Relaxed point defects in AgLiAs2Te2Sr4 (Pmmn)

Each is one defect in a periodic cell, named by the atoms that it adds and removes. Nearby atoms may have rearranged, and its site needn't be the most stable one. Unless it was free, the lattice is the bulk crystal's, which may come from another functional.

One Te vacancy (Ag8As16Li8Sr32Te15), relaxed in r2SCAN+rVV10:
79
Lattice="-9.1171 0 7.8919 9.1171 0 7.8919 0 16.1018 15.7838" pbc="T T T"
Sr 1.14 1.946 4.526
Te -1.126 0.025 5.898
Te 3.406 0.025 5.898
Li -1.139 4.017 5.945
Te -5.717 0.027 5.962
As -3.424 4.011 7.182
As 1.14 4.009 7.169
Sr -5.74 1.976 8.602
Sr -1.144 1.983 8.563
Sr 3.423 1.983 8.563
Sr -1.14 6.061 8.57
Ag -3.42 4.019 9.849
Ag 1.14 4.018 9.843
Ag 5.699 4.019 9.849
Te 1.14 8.081 9.854
As -5.69 4.029 11.247
As -1.139 4.018 11.242
As 3.418 4.018 11.242
As 7.97 4.029 11.247
Sr -1.143 10.015 11.205
Sr -3.408 1.962 12.481
Sr 1.14 1.966 12.471
Sr 5.688 1.962 12.481
Sr -3.416 6.092 12.475
Sr 1.14 6.093 12.469
Sr 5.695 6.092 12.475
Li -5.699 4.017 13.837
Li -1.138 4.023 13.845
Li 3.417 4.023 13.845
Te -5.7 8.021 13.82
Te -1.14 8.023 13.824
Te 3.419 8.023 13.824
Ag -1.14 12.086 13.826
Te -1.121 0.027 13.854
As -3.414 4.011 15.074
As 1.14 4.031 15.068
Sr -3.422 10.038 15.103
Sr 1.14 10.039 15.099
Sr 5.702 10.038 15.103
Sr 1.14 14.121 15.176
Sr -1.098 1.976 16.494
Sr -5.698 6.061 16.462
Sr -1.129 6.06 16.473
Sr 3.408 6.06 16.473
As -1.143 12.08 16.495
As 3.422 12.08 16.495
Ag 1.14 3.956 17.746
Te -3.42 8.077 17.745
Te 1.14 8.091 17.747
Te 5.699 8.077 17.745
Li -3.417 12.095 17.73
Li 1.14 12.077 17.729
Li 5.696 12.095 17.73
Sr -5.695 10.015 19.097
Sr -1.145 10.012 19.095
Sr 3.424 10.012 19.095
Sr -5.696 14.147 19.105
Sr -1.075 14.154 19.055
Sr 3.354 14.154 19.055
As -7.977 12.089 20.333
As -3.413 12.094 20.321
As 1.14 12.078 20.328
As 5.692 12.094 20.321
Sr 1.14 6.085 20.353
Te -1.138 8.021 21.712
Ag -5.698 12.086 21.718
Ag -1.139 12.083 21.712
Ag 3.418 12.083 21.712
Sr 1.14 10.037 22.996
Sr -3.41 14.114 22.986
Sr 1.14 14.111 22.998
Sr 5.689 14.114 22.986
As -1.139 12.086 24.39
As 3.419 12.086 24.39
Li 1.14 12.082 25.625
Te -3.445 16.071 25.64
Te 1.14 16.075 25.638
Te 5.724 16.071 25.64
Sr -1.142 14.147 26.997
